Relaxed structures: In0.5Ga0.5As/In0.4375Al0.5625As on InP(001)

Each layer is strained to the substrate's lattice, and an alloy is one quasirandom cell.

A superlattice of the two layers (Al14As48Ga12In22), relaxed in r2SCAN:
96
Lattice="8.3226 0 0 0 8.3226 0 0 0 34.9412" pbc="T T T"
Ga 8.287 4.202 0.623
Ga 4.188 4.193 0.675
Ga 4.197 8.284 0.701
In 8.29 8.29 0.687
As 2.067 4.165 1.957
As 2.187 0.003 2.089
As 6.247 4.26 2.068
As 6.137 8.219 2.2
In 2.12 2.128 3.603
In 6.21 2.119 3.61
In 2.111 6.202 3.601
Ga 6.205 6.197 3.595
As 8.212 6.237 5.002
As 0.006 2.075 5.124
As 4.268 6.134 5.117
As 4.163 2.192 5.238
Ga 4.203 4.202 6.642
In 8.288 4.196 6.632
In 4.197 8.288 6.642
In 8.279 8.278 6.638
As 2.185 4.268 8.047
As 6.142 4.165 8.161
As 2.075 8.213 8.165
As 6.241 0.005 8.279
In 2.11 2.117 9.564
Ga 6.206 2.122 9.586
Ga 2.116 6.2 9.557
Ga 6.214 6.208 9.571
As 0.003 6.131 10.884
As 8.218 2.196 10.99
As 4.165 6.235 10.974
As 4.262 2.082 11.08
Ga 4.19 4.193 12.389
Ga 8.284 4.201 12.41
Ga 4.201 8.285 12.387
In 8.292 8.292 12.387
As 2.094 4.165 13.709
As 2.194 0.003 13.777
As 6.215 4.267 13.823
As 6.135 8.22 13.889
In 2.152 2.101 15.325
In 6.181 2.097 15.329
In 2.143 6.227 15.323
Ga 6.181 6.229 15.323
As 8.218 6.243 16.681
As 0.006 2.078 16.796
As 4.271 6.234 16.899
As 4.166 2.083 17.015
Al 4.195 4.189 18.307
In 8.281 4.197 18.302
Al 4.197 8.29 18.325
In 8.284 8.285 18.306
As 2.184 4.273 19.703
As 2.174 8.211 19.732
As 6.128 4.161 19.821
As 6.144 8.322 19.849
In 2.13 2.096 21.18
Al 6.196 2.097 21.192
Al 2.127 6.226 21.177
Al 6.197 6.226 21.185
As 0 6.143 22.472
As 8.218 2.177 22.582
As 4.162 6.24 22.606
As 4.273 2.079 22.716
Al 4.188 4.191 24.01
Al 8.288 4.195 23.995
Al 4.192 8.29 24.011
In 8.285 8.288 24.006
As 2.085 4.163 25.304
As 2.187 0.001 25.395
As 6.228 4.273 25.416
As 6.126 8.215 25.508
In 2.143 2.105 26.935
In 6.188 2.104 26.932
In 2.14 6.22 26.935
Al 6.194 6.223 26.933
As 8.219 6.238 28.297
As 0.004 2.082 28.412
As 4.279 6.228 28.5
As 4.166 2.088 28.614
Al 4.192 4.189 29.917
In 8.283 4.197 29.923
Al 4.195 8.289 29.92
In 8.286 8.284 29.917
As 2.187 4.27 31.319
As 2.179 8.212 31.335
As 6.139 0 31.449
As 6.123 4.162 31.434
In 2.133 2.09 32.79
Al 6.193 2.093 32.798
Al 2.13 6.23 32.782
Al 6.196 6.231 32.79
As 0.001 6.166 34.066
As 8.218 2.164 34.179
As 4.164 6.246 34.21
As 4.273 2.072 34.323
